Relaxed surfaces of PtV4N2Au5 (P-6m2)

Miller indices refer to the conventional cell with roughly a = 3.0 Å, c = 22.1 Å. A slab's termination, or an adsorbate's site, needn't be the most stable one. Unless it was free, the lattice is the bulk crystal's, which may come from another functional.

A (0001) slab (5 Au, 2 N, 1 Pt and 4 V atoms), relaxed in r2SCAN with the first 8 atoms held:
12
Lattice="2.9198 0 0 -1.4599 2.5286 0 0 0 34.6284" pbc="T T F"
Au 0 1.686 12.098
V 1.46 0.843 14.291
N 0 0 15.319
V 0 1.686 16.389
Pt 1.46 0.843 18.518
V 0 1.686 20.647
N 0 0 21.717
V 1.46 0.843 22.745
Au 1.46 0.843 7.275
Au 0 0 9.7
Au 0 1.686 24.933
Au 0 0 27.349
